Relaxed point defects in Dy2O3 (P-3m1)

Each is one defect in a periodic cell, named by the atoms that it adds and removes. Nearby atoms may have rearranged, and its site needn't be the most stable one. Unless it was free, the lattice is the bulk crystal's, which may come from another functional.

Li in place of one Dy atom (Dy27LiO42, charge -2), loosely relaxed in r2SCAN:
70
Lattice="1.8281 -9.4989 0 -7.3122 -6.3326 -5.8077 9.1403 -3.1663 -5.8077" pbc="T T T"
Dy 1.907 -13.808 -10.162
Dy 3.586 -10.442 -10.171
Dy 0.11 -10.418 -10.134
Li 3.655 -16.847 -9.91
O 0.019 -14.753 -9.567
O 1.844 -11.662 -9.565
O 3.694 -14.903 -9.458
O 3.482 -8.357 -9.467
O 0.147 -8.317 -9.442
O -1.856 -13.698 -7.91
O 1.846 -13.742 -7.851
O 5.545 -13.68 -7.856
O 7.329 -10.588 -7.939
O 3.657 -10.539 -7.894
O -1.873 -7.353 -7.865
O 5.44 -7.35 -7.873
O 0.056 -10.495 -7.827
Dy -0.018 -14.732 -7.252
Dy -1.821 -11.587 -7.255
Dy 5.483 -11.568 -7.301
Dy -3.655 -8.481 -7.304
Dy 7.301 -8.448 -7.261
Dy 5.551 -5.261 -7.254
Dy 3.707 -14.693 -7.239
Dy 1.843 -11.614 -7.248
Dy 3.689 -8.457 -7.236
Dy -0.061 -8.405 -7.226
O 1.828 -7.348 -6.952
O 3.719 -12.644 -5.87
O -3.491 -12.529 -5.9
O -1.874 -9.462 -5.894
O 5.487 -9.5 -5.901
O 8.975 -9.431 -5.903
O 7.327 -6.358 -5.899
O 0.022 -12.648 -5.85
O 7.497 -12.599 -5.784
O -5.494 -9.663 -5.846
O -3.799 -6.245 -5.786
O -0.327 -6.21 -5.751
O 1.899 -9.771 -5.724
O 3.957 -6.162 -5.737
Dy 1.857 -7.42 -4.506
Dy -3.691 -10.612 -4.369
Dy 0.067 -10.589 -4.383
Dy 3.666 -10.594 -4.385
Dy 7.438 -10.532 -4.365
Dy -1.862 -7.364 -4.388
Dy 5.525 -7.308 -4.379
Dy -0.075 -4.296 -4.368
Dy 3.721 -4.245 -4.392
Dy -1.987 -13.696 -4.345
O 0.023 -8.43 -3.877
O 1.84 -5.323 -3.89
O -1.807 -11.582 -3.769
O 5.56 -11.607 -3.808
O -3.723 -8.443 -3.818
O 3.676 -8.439 -3.835
O 1.855 -11.687 -3.732
O -1.951 -5.25 -3.729
O 5.604 -5.202 -3.721
O 3.681 -10.57 -2.095
O 0.053 -10.525 -2.122
O 1.842 -7.409 -2.081
O 0.017 -4.296 -2.119
O 3.632 -4.234 -2.143
Dy 3.654 -8.451 -1.461
Dy 0.007 -2.152 -1.45
Dy 0.024 -8.433 -1.449
Dy 1.836 -5.316 -1.446
O 0.023 -0.227 -0.08

Li in place of one Dy atom (Dy27LiO42), loosely relaxed in r2SCAN:
70
Lattice="1.8281 -9.4989 0 -7.3122 -6.3326 -5.8077 9.1403 -3.1663 -5.8077" pbc="T T T"
O 2.589 -8.821 -10.918
Dy 3.697 -10.735 -10.274
Dy 1.875 -13.826 -10.176
Dy 0.012 -10.48 -10.091
Li 3.431 -16.873 -9.778
O 3.662 -14.897 -9.605
O 1.823 -11.667 -9.624
O 0.032 -14.76 -9.482
O -0.038 -8.408 -9.524
O 5.3 -7.498 -8.072
O 3.696 -10.402 -8.049
O 7.234 -10.549 -7.931
O 5.487 -13.762 -7.849
O -1.752 -13.696 -7.823
O 1.917 -13.705 -7.838
O 0.098 -10.547 -7.837
O 1.968 -7.514 -7.834
O -1.821 -7.345 -7.752
Dy 3.7 -14.908 -7.336
Dy 1.935 -11.574 -7.289
Dy 5.465 -11.631 -7.282
Dy 0.054 -8.42 -7.274
Dy 7.277 -8.434 -7.294
Dy 5.494 -5.345 -7.258
Dy 0.088 -14.734 -7.238
Dy -1.785 -11.556 -7.23
Dy -3.62 -8.445 -7.222
Dy -3.603 -14.665 -7.146
Dy 3.678 -8.464 -6.963
O 8.86 -9.403 -5.912
O 7.176 -6.433 -5.917
O 8.893 -3.305 -5.894
O -3.307 -12.587 -5.807
O 7.222 -12.576 -5.794
O 3.698 -12.484 -5.797
O -5.502 -9.546 -5.783
O -1.714 -9.51 -5.81
O 5.455 -9.476 -5.756
O 3.73 -6.357 -5.78
O 0.128 -6.332 -5.829
O 0.057 -12.657 -5.748
O 1.919 -9.549 -5.726
O -3.691 -6.254 -5.632
Dy -1.675 -13.633 -4.476
Dy -1.83 -7.397 -4.37
Dy 0.065 -4.193 -4.376
Dy -3.634 -10.708 -4.343
Dy 0.048 -10.49 -4.319
Dy 3.678 -10.53 -4.254
Dy 7.333 -10.522 -4.345
Dy 5.533 -7.356 -4.294
Dy 1.847 -7.341 -4.279
Dy 3.699 -4.161 -4.35
O -3.628 -8.554 -3.816
O -1.737 -5.265 -3.802
O -1.725 -11.587 -3.691
O 1.849 -11.593 -3.68
O 5.501 -11.577 -3.65
O 0.025 -8.391 -3.7
O 3.68 -8.401 -3.7
O 1.884 -5.236 -3.728
O 5.508 -5.227 -3.733
O 0.018 -4.23 -2.079
O -0.003 -10.5 -1.962
O 1.834 -7.348 -1.963
O 3.663 -4.204 -2.015
O 3.658 -10.512 -1.881
Dy -0.029 -2.149 -1.457
Dy -0.065 -8.343 -1.393
Dy 1.819 -5.251 -1.392

Li in place of one Dy atom (Dy27LiO42, charge +2), loosely relaxed in r2SCAN:
70
Lattice="1.8281 -9.4989 0 -7.3122 -6.3326 -5.8077 9.1403 -3.1663 -5.8077" pbc="T T T"
O 4.46 -18.244 -10.913
O 1.841 -11.639 -10.514
Dy 1.804 -13.901 -10.266
Dy 3.796 -10.674 -10.295
O 3.573 -8.398 -9.861
Li 3.453 -16.834 -9.831
O -0.035 -8.464 -9.738
O 3.634 -14.91 -9.647
O -0.039 -14.8 -9.527
O 0.178 -10.648 -8.065
O 3.557 -10.611 -8.092
O 5.288 -7.47 -8.063
O 1.851 -13.65 -7.997
O 7.183 -10.55 -7.953
O -1.738 -13.69 -7.885
O -1.794 -7.406 -7.881
O 5.423 -13.793 -7.825
O 1.841 -7.492 -7.849
Dy 3.607 -14.89 -7.365
Dy -1.742 -11.562 -7.363
Dy 0.009 -8.53 -7.425
Dy 0.064 -14.799 -7.275
Dy 5.413 -11.65 -7.295
Dy 7.203 -8.436 -7.316
Dy -3.564 -14.639 -7.169
Dy 3.607 -8.536 -7.195
Dy -3.631 -8.448 -7.223
Dy 5.433 -5.381 -7.185
Dy 1.871 -11.653 -7.127
O 9.223 -13.573 -6.882
O -3.243 -12.491 -5.882
O -5.187 -9.689 -5.865
O -1.604 -9.549 -5.931
O 8.744 -9.449 -5.876
O 6.984 -6.65 -5.936
O 0.093 -12.588 -5.783
O 6.967 -12.473 -5.763
O 1.859 -9.61 -5.782
O 5.285 -9.519 -5.817
O 3.618 -6.479 -5.84
O -3.526 -6.303 -5.783
O 0.052 -6.347 -5.84
O 3.543 -12.548 -5.718
Dy 0.022 -10.486 -4.503
Dy 7.245 -4.208 -4.526
Dy -1.721 -13.598 -4.448
Dy 7.227 -10.567 -4.374
Dy -1.781 -7.379 -4.399
Dy 5.44 -7.43 -4.38
Dy 3.603 -4.12 -4.387
Dy -3.634 -10.72 -4.341
Dy 1.81 -7.367 -4.312
Dy 0.038 -4.161 -4.276
Dy 3.555 -10.524 -4.233
O 5.446 -5.258 -3.907
O -3.563 -8.567 -3.843
O -1.772 -5.247 -3.799
O 1.84 -5.283 -3.714
O -1.635 -11.523 -3.576
O 5.349 -11.539 -3.623
O 0.014 -8.485 -3.627
O 3.6 -8.434 -3.638
O 1.712 -11.55 -3.549
O 3.734 -4.202 -2.141
O 0.03 -4.279 -1.967
O 1.817 -7.385 -1.887
O 3.568 -10.491 -1.683
Dy -0.131 -8.244 -1.355
Dy 1.942 -5.252 -1.419
Dy -0.007 -2.228 -1.284

Li in place of one Dy atom (Dy27LiO42, charge -1, atomic moments summing to 0.9 μB), loosely relaxed in r2SCAN:
70
Lattice="1.8281 -9.4989 0 -7.3122 -6.3326 -5.8077 9.1403 -3.1663 -5.8077" pbc="T T T"
Dy 1.864 -13.844 -10.157
Dy 3.644 -10.673 -10.228
Dy 0.008 -10.502 -10.137
Li 3.651 -16.919 -9.741
O 3.664 -14.871 -9.55
O 1.813 -11.684 -9.595
O 0.079 -8.422 -9.59
O -0.015 -14.747 -9.483
O 3.649 -10.426 -7.99
O 5.275 -7.483 -8.026
O 7.253 -10.557 -7.91
O 0.067 -10.546 -7.868
O -1.739 -7.374 -7.883
O -1.855 -13.723 -7.778
O 1.872 -13.737 -7.817
O 5.492 -13.729 -7.823
O 1.95 -7.465 -7.751
Dy 3.686 -14.854 -7.3
Dy 1.87 -11.608 -7.269
Dy 5.449 -11.598 -7.278
Dy -3.573 -8.379 -7.259
Dy 0.07 -8.442 -7.306
Dy 7.257 -8.432 -7.282
Dy 5.477 -5.355 -7.252
Dy 0.008 -14.777 -7.223
Dy -1.826 -11.554 -7.245
Dy -3.689 -14.719 -7.058
Dy 3.657 -8.47 -6.955
O -3.452 -12.347 -5.899
O 8.843 -9.382 -5.886
O 7.179 -6.417 -5.915
O 8.958 -3.406 -5.929
O 0.02 -12.639 -5.792
O 7.3 -12.608 -5.784
O 3.683 -12.527 -5.807
O -5.529 -9.562 -5.801
O -1.732 -9.471 -5.814
O 5.451 -9.472 -5.798
O -3.444 -6.429 -5.841
O 0.058 -6.336 -5.762
O 3.737 -6.328 -5.772
O 1.859 -9.584 -5.748
O -5.706 -5.333 -4.709
Dy -1.886 -13.696 -4.444
Dy 7.402 -10.525 -4.364
Dy -1.827 -7.398 -4.382
Dy -0.005 -4.233 -4.368
Dy 3.689 -4.153 -4.362
Dy -3.671 -10.652 -4.345
Dy 0.021 -10.536 -4.346
Dy 3.66 -10.55 -4.273
Dy 5.487 -7.366 -4.279
Dy 1.814 -7.347 -4.28
O -3.666 -8.497 -3.782
O 3.635 -8.422 -3.758
O -1.86 -5.246 -3.794
O -1.779 -11.622 -3.711
O 1.833 -11.621 -3.701
O 5.52 -11.538 -3.724
O 0.025 -8.434 -3.687
O 1.866 -5.242 -3.743
O 5.495 -5.249 -3.736
O 0.002 -4.268 -2.095
O 3.664 -4.138 -2.1
O -0.006 -10.534 -1.994
O 1.824 -7.36 -1.95
O 3.659 -10.515 -1.942
Dy -0.007 -2.187 -1.465
Dy -0.061 -8.376 -1.386
Dy 1.883 -5.233 -1.391

Li in place of one Dy atom (Dy27LiO42, charge +1, atomic moments summing to 0.9 μB), loosely relaxed in r2SCAN:
70
Lattice="1.8281 -9.4989 0 -7.3122 -6.3326 -5.8077 9.1403 -3.1663 -5.8077" pbc="T T T"
O 4.405 -18.251 -10.907
O 1.82 -11.631 -10.484
Dy 1.806 -13.906 -10.277
Dy 3.792 -10.722 -10.311
O 3.51 -8.404 -9.88
Li 3.416 -16.819 -9.84
O -0.033 -8.468 -9.754
O 3.628 -14.919 -9.645
O -0.026 -14.801 -9.52
O 0.179 -10.651 -8.072
O 3.563 -10.6 -8.107
O 5.269 -7.476 -8.082
O 1.863 -13.645 -7.997
O 7.189 -10.549 -7.961
O -1.738 -13.694 -7.877
O 1.853 -7.515 -7.881
O -1.796 -7.41 -7.869
O 5.419 -13.799 -7.827
Dy 3.612 -14.902 -7.372
Dy -1.748 -11.566 -7.367
Dy 0.01 -8.537 -7.441
Dy 0.065 -14.791 -7.288
Dy 5.432 -11.652 -7.311
Dy 7.22 -8.437 -7.32
Dy -3.558 -14.635 -7.18
Dy -3.634 -8.466 -7.215
Dy 3.617 -8.532 -7.166
Dy 5.436 -5.374 -7.183
Dy 1.874 -11.649 -7.149
O 9.242 -13.555 -6.9
O -3.253 -12.492 -5.866
O -1.594 -9.547 -5.926
O 8.762 -9.445 -5.887
O 6.993 -6.637 -5.948
O 0.092 -12.582 -5.787
O 6.965 -12.49 -5.769
O -5.214 -9.69 -5.84
O 1.863 -9.599 -5.783
O 5.298 -9.529 -5.818
O 3.614 -6.479 -5.841
O -3.55 -6.294 -5.751
O 0.064 -6.335 -5.841
O 3.55 -12.551 -5.726
Dy 0.025 -10.478 -4.491
Dy 7.226 -4.222 -4.536
Dy -1.713 -13.587 -4.449
Dy 7.229 -10.555 -4.377
Dy -1.783 -7.377 -4.391
Dy 5.463 -7.426 -4.371
Dy 3.612 -4.127 -4.374
Dy -3.651 -10.725 -4.342
Dy 1.822 -7.364 -4.302
Dy 0.044 -4.165 -4.276
Dy 3.561 -10.526 -4.226
O -3.563 -8.571 -3.855
O 5.446 -5.266 -3.902
O -1.772 -5.236 -3.804
O 1.843 -5.285 -3.711
O -1.626 -11.515 -3.566
O 5.346 -11.534 -3.609
O 0.025 -8.476 -3.625
O 3.615 -8.44 -3.634
O 1.717 -11.543 -3.547
O 3.73 -4.204 -2.136
O 0.037 -4.272 -1.983
O 1.831 -7.384 -1.883
O 3.564 -10.49 -1.651
Dy 1.938 -5.249 -1.401
Dy -0.124 -8.22 -1.342
Dy -0.015 -2.235 -1.277
